Relaxed surfaces of ZrRe4Ge2 (P42/mnm)

Miller indices refer to the conventional cell with roughly a = 7.3 Å, c = 4.2 Å. A slab's termination, or an adsorbate's site, needn't be the most stable one. Unless it was free, the lattice is the bulk crystal's, which may come from another functional.

A (110) slab (8 Ge, 16 Re and 4 Zr atoms), relaxed in RPBE with the first 11 atoms held:
28
Lattice="4.1929 0 0 0 10.5195 0 0 0 24.1831" pbc="T T F"
Re 2.096 3.923 10.419
Re 2.096 6.596 10.419
Ge 0 0 10.598
Re 0 2.341 11.423
Re 0 8.178 11.423
Zr 2.096 0 12.76
Ge 2.096 3.098 12.76
Zr 0 5.26 12.76
Ge 2.096 7.421 12.76
Re 0 2.341 14.096
Re 0 8.178 14.096
Ge 2.096 2.242 7.303
Ge 2.096 8.278 7.303
Zr 0 0 7.762
Zr 2.096 5.26 7.855
Re 0 2.849 8.801
Re 0 7.671 8.801
Re 2.096 1.354 9.733
Ge 0 5.26 9.666
Re 2.096 9.165 9.733
Re 2.096 3.988 15.167
Re 2.096 6.531 15.167
Re 2.096 1.244 15.53
Re 2.096 9.276 15.53
Re 0 2.639 16.448
Ge 0 5.26 16.387
Re 0 7.88 16.448
Ge 0 0 16.781

A (110) slab (8 Ge, 16 Re and 4 Zr atoms), relaxed in RPBE with the first 18 atoms held:
28
Lattice="4.1929 0 0 0 10.5195 0 0 0 24.1831" pbc="T T F"
Ge 2.096 2.242 6.053
Ge 2.096 8.278 6.053
Zr 0 0 6.512
Zr 2.096 5.26 6.605
Re 0 2.849 7.551
Re 0 7.671 7.551
Ge 0 5.26 8.416
Re 2.096 1.354 8.483
Re 2.096 9.165 8.483
Re 2.096 3.923 9.169
Re 2.096 6.596 9.169
Ge 0 0 9.348
Re 0 2.341 10.173
Re 0 8.178 10.173
Zr 2.096 0 11.51
Ge 2.096 3.098 11.51
Zr 0 5.26 11.51
Ge 2.096 7.421 11.51
Re 0 2.288 12.716
Re 0 8.231 12.716
Re 2.096 3.981 13.881
Re 2.096 6.538 13.881
Re 2.096 1.239 14.219
Re 2.096 9.28 14.219
Re 0 2.635 15.099
Ge 0 5.26 15.08
Re 0 7.885 15.099
Ge 0 0 15.471

A (110) slab (8 Ge, 16 Re and 4 Zr atoms), relaxed in RPBE with the first 16 atoms held:
28
Lattice="4.1929 0 0 0 10.5195 0 0 0 24.1831" pbc="T T F"
Ge 0 0 6.152
Re 0 2.639 6.485
Ge 0 5.26 6.546
Re 0 7.88 6.485
Re 2.096 1.244 7.404
Re 2.096 9.276 7.404
Re 2.096 3.988 7.766
Re 2.096 6.531 7.766
Re 0 2.341 8.837
Re 0 8.178 8.837
Zr 2.096 0 10.173
Ge 2.096 3.098 10.173
Zr 0 5.26 10.173
Ge 2.096 7.421 10.173
Re 0 2.341 11.51
Re 0 8.178 11.51
Ge 0 0 12.282
Re 2.096 3.904 12.511
Re 2.096 6.616 12.511
Re 2.096 1.343 13.185
Ge 0 5.26 13.247
Re 2.096 9.177 13.185
Re 0 2.856 14.132
Re 0 7.664 14.132
Zr 0 0 15.137
Zr 2.096 5.26 15.064
Ge 2.096 2.245 15.612
Ge 2.096 8.274 15.612

A (110) slab with N added as an adsorbate (16 Ge, 1 N, 32 Re and 8 Zr atoms), relaxed in RPBE with the first 32 atoms held:
57
Lattice="8.3857 0 0 0 10.5195 0 0 0 24.1831" pbc="T T F"
Ge 0 0 6.152
Ge 4.193 0 6.152
Re 0 2.639 6.485
Re 4.193 2.639 6.485
Ge 0 5.26 6.546
Ge 4.193 5.26 6.546
Re 0 7.88 6.485
Re 4.193 7.88 6.485
Re 2.096 1.244 7.404
Re 6.289 1.244 7.404
Re 2.096 9.276 7.404
Re 6.289 9.276 7.404
Re 2.096 3.988 7.766
Re 6.289 3.988 7.766
Re 2.096 6.531 7.766
Re 6.289 6.531 7.766
Re 0 2.341 8.837
Re 4.193 2.341 8.837
Re 0 8.178 8.837
Re 4.193 8.178 8.837
Zr 2.096 0 10.173
Zr 6.289 0 10.173
Ge 2.096 3.098 10.173
Ge 6.289 3.098 10.173
Zr 0 5.26 10.173
Zr 4.193 5.26 10.173
Ge 2.096 7.421 10.173
Ge 6.289 7.421 10.173
Re 0 2.341 11.51
Re 4.193 2.341 11.51
Re 0 8.178 11.51
Re 4.193 8.178 11.51
Ge 0 0.004 12.239
Ge 4.193 0.005 12.247
Re 2.148 3.887 12.53
Re 6.238 3.887 12.53
Re 2.15 6.525 12.531
Re 6.236 6.525 12.531
Ge 0 5.092 13.03
Re 2.094 9.155 13.099
Re 6.291 9.155 13.099
Re 2.09 1.295 13.175
Re 6.296 1.295 13.175
Ge 4.193 5.084 13.636
Re 0 7.439 13.995
Re 4.193 7.522 14.011
Re 4.193 2.638 14.181
Re 0 2.661 14.234
Zr 4.193 10.284 15.078
Zr 0 10.376 15.082
Zr 1.769 4.897 15.234
Zr 6.616 4.897 15.234
Ge 2.068 7.998 15.443
Ge 6.318 7.998 15.443
Ge 2.146 1.811 15.694
Ge 6.239 1.811 15.694
N 0 4.177 15.85

A (110) slab with N added as an adsorbate (16 Ge, 1 N, 32 Re and 8 Zr atoms), relaxed in RPBE with the first 32 atoms held:
57
Lattice="8.3857 0 0 0 10.5195 0 0 0 24.1831" pbc="T T F"
Ge 0 0 6.152
Ge 4.193 0 6.152
Re 0 2.639 6.485
Re 4.193 2.639 6.485
Ge 0 5.26 6.546
Ge 4.193 5.26 6.546
Re 0 7.88 6.485
Re 4.193 7.88 6.485
Re 2.096 1.244 7.404
Re 6.289 1.244 7.404
Re 2.096 9.276 7.404
Re 6.289 9.276 7.404
Re 2.096 3.988 7.766
Re 6.289 3.988 7.766
Re 2.096 6.531 7.766
Re 6.289 6.531 7.766
Re 0 2.341 8.837
Re 4.193 2.341 8.837
Re 0 8.178 8.837
Re 4.193 8.178 8.837
Zr 2.096 0 10.173
Zr 6.289 0 10.173
Ge 2.096 3.098 10.173
Ge 6.289 3.098 10.173
Zr 0 5.26 10.173
Zr 4.193 5.26 10.173
Ge 2.096 7.421 10.173
Ge 6.289 7.421 10.173
Re 0 2.341 11.51
Re 4.193 2.341 11.51
Re 0 8.178 11.51
Re 4.193 8.178 11.51
Ge 0 0 12.256
Ge 4.193 0 12.296
Re 2.125 3.919 12.511
Re 6.261 3.919 12.511
Re 2.125 6.601 12.511
Re 6.261 6.601 12.511
Ge 0 5.26 13.023
Re 2.082 1.351 13.177
Re 6.304 1.351 13.177
Re 2.082 9.168 13.177
Re 6.304 9.168 13.177
Ge 4.193 5.26 13.332
Re 4.193 2.843 14.127
Re 0 2.941 14.141
Re 0 7.579 14.141
Re 4.193 7.676 14.127
Zr 0 0 15.113
Zr 4.193 0 15.148
Zr 2.059 5.26 15.138
Zr 6.328 5.26 15.139
N 0.001 5.26 15.324
Ge 2.101 2.185 15.607
Ge 6.285 2.185 15.607
Ge 2.101 8.335 15.607
Ge 6.285 8.335 15.607

A (110) slab (16 Ge, 32 Re and 8 Zr atoms), relaxed in RPBE with the first 32 atoms held:
56
Lattice="8.3857 0 0 0 10.5195 0 0 0 24.1831" pbc="T T F"
Ge 0 0 6.152
Ge 4.193 0 6.152
Re 0 2.639 6.485
Re 4.193 2.639 6.485
Ge 0 5.26 6.546
Ge 4.193 5.26 6.546
Re 0 7.88 6.485
Re 4.193 7.88 6.485
Re 2.096 1.244 7.404
Re 6.289 1.244 7.404
Re 2.096 9.276 7.404
Re 6.289 9.276 7.404
Re 2.096 3.988 7.766
Re 6.289 3.988 7.766
Re 2.096 6.531 7.766
Re 6.289 6.531 7.766
Re 0 2.341 8.837
Re 4.193 2.341 8.837
Re 0 8.178 8.837
Re 4.193 8.178 8.837
Zr 2.096 0 10.173
Zr 6.289 0 10.173
Ge 2.096 3.098 10.173
Ge 6.289 3.098 10.173
Zr 0 5.26 10.173
Zr 4.193 5.26 10.173
Ge 2.096 7.421 10.173
Ge 6.289 7.421 10.173
Re 0 2.341 11.51
Re 4.193 2.341 11.51
Re 0 8.178 11.51
Re 4.193 8.178 11.51
Ge 0 0.003 12.261
Ge 4.193 0.003 12.26
Re 2.093 3.852 12.519
Re 6.293 3.852 12.519
Re 2.094 6.555 12.537
Re 6.292 6.555 12.537
Re 2.097 9.157 13.136
Re 6.288 9.157 13.136
Re 2.097 1.298 13.199
Re 6.289 1.298 13.199
Ge 0 5.117 13.298
Ge 4.193 5.117 13.26
Re 0 7.502 14.037
Re 4.193 7.493 14.037
Re 0 2.699 14.186
Re 4.193 2.707 14.188
Zr 2.114 4.872 15.094
Zr 6.272 4.872 15.094
Zr 0 10.39 15.096
Zr 4.193 10.389 15.095
Ge 2.099 7.975 15.469
Ge 6.287 7.975 15.469
Ge 2.099 1.954 15.712
Ge 6.287 1.954 15.712

A (210) slab with N added as an adsorbate (24 Ge, 1 N, 48 Re and 12 Zr atoms), relaxed in RPBE with the first 55 atoms held:
85
Lattice="8.3857 0 0 0 16.6328 0 0 0 24.9797" pbc="T T F"
Ge 4.204 9.225 6.291
Ge 8.374 9.225 6.291
Zr 2.096 15.38 6.626
Ge 2.096 1.504 7.008
Re 2.096 7.812 6.987
Re 6.289 7.804 6.994
Ge 6.289 0.774 7.085
Re 0.006 11.813 7.054
Re 4.187 11.813 7.054
Re 2.096 10.358 7.405
Re 6.289 10.357 7.461
Re 0.004 6.757 7.84
Re 4.189 6.757 7.84
Ge 4.327 14.254 7.782
Ge 8.252 14.254 7.782
Ge 2.096 5.182 8.031
Ge 6.289 5.16 7.955
Zr 0.03 3.201 8.119
Zr 4.163 3.201 8.119
Re 0.104 0.113 8.177
Re 4.089 0.113 8.177
Re 6.289 12.774 8.646
Re 2.096 12.744 8.667
Re 6.289 15.345 9.19
Re 0.034 10.865 9.279
Re 4.159 10.865 9.279
Re 2.096 15.176 9.322
Re 2.096 1.335 9.605
Re 6.289 1.43 9.626
Zr 2.096 8.42 9.667
Zr 6.289 8.35 9.663
Re 4.196 5.573 9.988
Re 8.383 5.573 9.988
Re 2.096 3.933 10.41
Re 6.289 3.982 10.407
Ge 6.289 11.237 10.664
Ge 2.096 11.29 10.781
Re 0.002 16.547 10.751
Re 4.191 16.547 10.751
Ge 4.198 2.441 10.884
Ge 8.38 2.441 10.884
Zr 0 13.306 11.24
Zr 4.193 13.306 11.24
Ge 0.005 7.539 11.596
Ge 4.187 7.539 11.596
Re 4.195 10.065 11.729
Re 8.384 10.065 11.729
Ge 6.289 15.322 11.699
Ge 2.096 15.376 11.816
Re 2.096 5.998 12.073
Re 6.289 6.047 12.07
Re 0.003 4.406 12.492
Re 4.19 4.406 12.492
Re 2.096 8.549 12.853
Re 6.289 8.644 12.875
Zr 2.092 1.638 12.809
Zr 6.297 1.613 12.779
Re 6.36 11.403 13.125
Re 8.355 15.718 13.201
Re 2.006 11.242 13.277
Re 4.232 15.782 13.316
Re 2.062 13.837 13.839
Re 6.328 13.861 13.779
Ge 4.109 12.359 14.088
Re 4.288 9.864 14.309
Re 8.286 9.878 14.3
Zr 4.268 6.828 14.372
Zr 8.321 6.812 14.368
Ge 2.112 4.846 14.531
Ge 6.285 4.805 14.478
Re 0.009 3.236 14.628
Re 4.198 3.228 14.642
Ge 0.136 12.289 14.882
Re 2.079 16.2 14.944
Re 6.33 16.27 14.917
Ge 2.11 9.244 15.405
Re 8.374 14.735 15.449
Re 2.078 2.161 15.451
Re 6.324 2.162 15.456
Ge 6.29 8.629 15.504
Re 4.428 14.325 15.614
Ge 4.189 0.623 15.785
Zr 5.966 11.656 15.974
Ge 0.021 0.658 16.186
N 4.913 13.256 16.953

A (210) slab with N added as an adsorbate (24 Ge, 1 N, 48 Re and 12 Zr atoms), relaxed in RPBE with the first 55 atoms held:
85
Lattice="8.3857 0 0 0 16.6328 0 0 0 24.9797" pbc="T T F"
Ge 4.204 9.225 6.291
Ge 8.374 9.225 6.291
Zr 2.096 15.38 6.626
Ge 2.096 1.504 7.008
Re 2.096 7.812 6.987
Re 6.289 7.804 6.994
Ge 6.289 0.774 7.085
Re 0.006 11.813 7.054
Re 4.187 11.813 7.054
Re 2.096 10.358 7.405
Re 6.289 10.357 7.461
Re 0.004 6.757 7.84
Re 4.189 6.757 7.84
Ge 4.327 14.254 7.782
Ge 8.252 14.254 7.782
Ge 2.096 5.182 8.031
Ge 6.289 5.16 7.955
Zr 0.03 3.201 8.119
Zr 4.163 3.201 8.119
Re 0.104 0.113 8.177
Re 4.089 0.113 8.177
Re 6.289 12.774 8.646
Re 2.096 12.744 8.667
Re 6.289 15.345 9.19
Re 0.034 10.865 9.279
Re 4.159 10.865 9.279
Re 2.096 15.176 9.322
Re 2.096 1.335 9.605
Re 6.289 1.43 9.626
Zr 2.096 8.42 9.667
Zr 6.289 8.35 9.663
Re 4.196 5.573 9.988
Re 8.383 5.573 9.988
Re 2.096 3.933 10.41
Re 6.289 3.982 10.407
Ge 6.289 11.237 10.664
Ge 2.096 11.29 10.781
Re 0.002 16.547 10.751
Re 4.191 16.547 10.751
Ge 4.198 2.441 10.884
Ge 8.38 2.441 10.884
Zr 0 13.306 11.24
Zr 4.193 13.306 11.24
Ge 0.005 7.539 11.596
Ge 4.187 7.539 11.596
Re 4.195 10.065 11.729
Re 8.384 10.065 11.729
Ge 6.289 15.322 11.699
Ge 2.096 15.376 11.816
Re 2.096 5.998 12.073
Re 6.289 6.047 12.07
Re 0.003 4.406 12.492
Re 4.19 4.406 12.492
Re 2.096 8.549 12.853
Re 6.289 8.644 12.875
Zr 6.287 1.532 12.807
Zr 2.103 1.612 12.847
Re 6.29 11.407 13.184
Re 4.224 15.72 13.217
Re 8.354 15.718 13.219
Re 2.096 11.23 13.268
Re 6.29 13.868 13.754
Re 2.097 13.885 13.884
Re 4.263 9.869 14.299
Re 8.315 9.873 14.298
Zr 4.258 6.844 14.379
Zr 8.32 6.842 14.379
Ge 6.29 4.817 14.484
Ge 2.096 4.858 14.516
Re 0.002 3.25 14.647
Re 4.191 3.246 14.646
Ge 0.301 12.259 14.78
Ge 3.889 12.257 14.78
Re 2.097 16.212 15.086
Re 6.29 16.235 15.125
Ge 2.095 9.027 15.398
Re 4.216 14.666 15.439
Re 8.363 14.665 15.439
Re 6.289 2.148 15.452
Re 2.098 2.193 15.48
Ge 6.29 8.713 15.497
Zr 6.287 11.918 15.904
N 6.289 14.14 15.908
Ge 0.019 0.744 16.099
Ge 4.174 0.743 16.104

A (210) slab (24 Ge, 48 Re and 12 Zr atoms), relaxed in RPBE with the first 55 atoms held:
84
Lattice="8.3857 0 0 0 16.6328 0 0 0 24.9797" pbc="T T F"
Ge 4.204 9.225 6.291
Ge 8.374 9.225 6.291
Zr 2.096 15.38 6.626
Ge 2.096 1.504 7.008
Re 2.096 7.812 6.987
Re 6.289 7.804 6.994
Ge 6.289 0.774 7.085
Re 0.006 11.813 7.054
Re 4.187 11.813 7.054
Re 2.096 10.358 7.405
Re 6.289 10.357 7.461
Re 0.004 6.757 7.84
Re 4.189 6.757 7.84
Ge 4.327 14.254 7.782
Ge 8.252 14.254 7.782
Ge 2.096 5.182 8.031
Ge 6.289 5.16 7.955
Zr 0.03 3.201 8.119
Zr 4.163 3.201 8.119
Re 0.104 0.113 8.177
Re 4.089 0.113 8.177
Re 6.289 12.774 8.646
Re 2.096 12.744 8.667
Re 6.289 15.345 9.19
Re 0.034 10.865 9.279
Re 4.159 10.865 9.279
Re 2.096 15.176 9.322
Re 2.096 1.335 9.605
Re 6.289 1.43 9.626
Zr 2.096 8.42 9.667
Zr 6.289 8.35 9.663
Re 4.196 5.573 9.988
Re 8.383 5.573 9.988
Re 2.096 3.933 10.41
Re 6.289 3.982 10.407
Ge 6.289 11.237 10.664
Ge 2.096 11.29 10.781
Re 0.002 16.547 10.751
Re 4.191 16.547 10.751
Ge 4.198 2.441 10.884
Ge 8.38 2.441 10.884
Zr 0 13.306 11.24
Zr 4.193 13.306 11.24
Ge 0.005 7.539 11.596
Ge 4.187 7.539 11.596
Re 4.195 10.065 11.729
Re 8.384 10.065 11.729
Ge 6.289 15.322 11.699
Ge 2.096 15.376 11.816
Re 2.096 5.998 12.073
Re 6.289 6.047 12.07
Re 0.003 4.406 12.492
Re 4.19 4.406 12.492
Re 2.096 8.549 12.853
Re 6.289 8.644 12.875
Zr 2.096 1.632 12.816
Zr 6.29 1.563 12.808
Re 6.29 11.436 13.161
Re 4.227 15.756 13.202
Re 8.352 15.757 13.202
Re 2.096 11.265 13.297
Re 2.097 13.84 13.835
Re 6.29 13.872 13.81
Re 4.293 9.874 14.3
Re 8.286 9.874 14.3
Zr 4.214 6.79 14.361
Zr 8.365 6.788 14.36
Ge 2.097 4.822 14.518
Ge 6.289 4.805 14.451
Re 4.196 3.228 14.643
Re 8.383 3.229 14.644
Ge 0.134 12.364 14.708
Ge 4.059 12.364 14.708
Re 2.096 16.261 15.014
Re 6.29 16.261 15.07
Ge 2.097 9.184 15.397
Re 4.2 14.807 15.427
Re 8.379 14.806 15.427
Re 2.097 2.179 15.486
Re 6.289 2.174 15.49
Ge 6.289 8.485 15.468
Zr 6.289 11.239 15.858
Ge 0.011 0.759 16.191
Ge 4.182 0.758 16.191
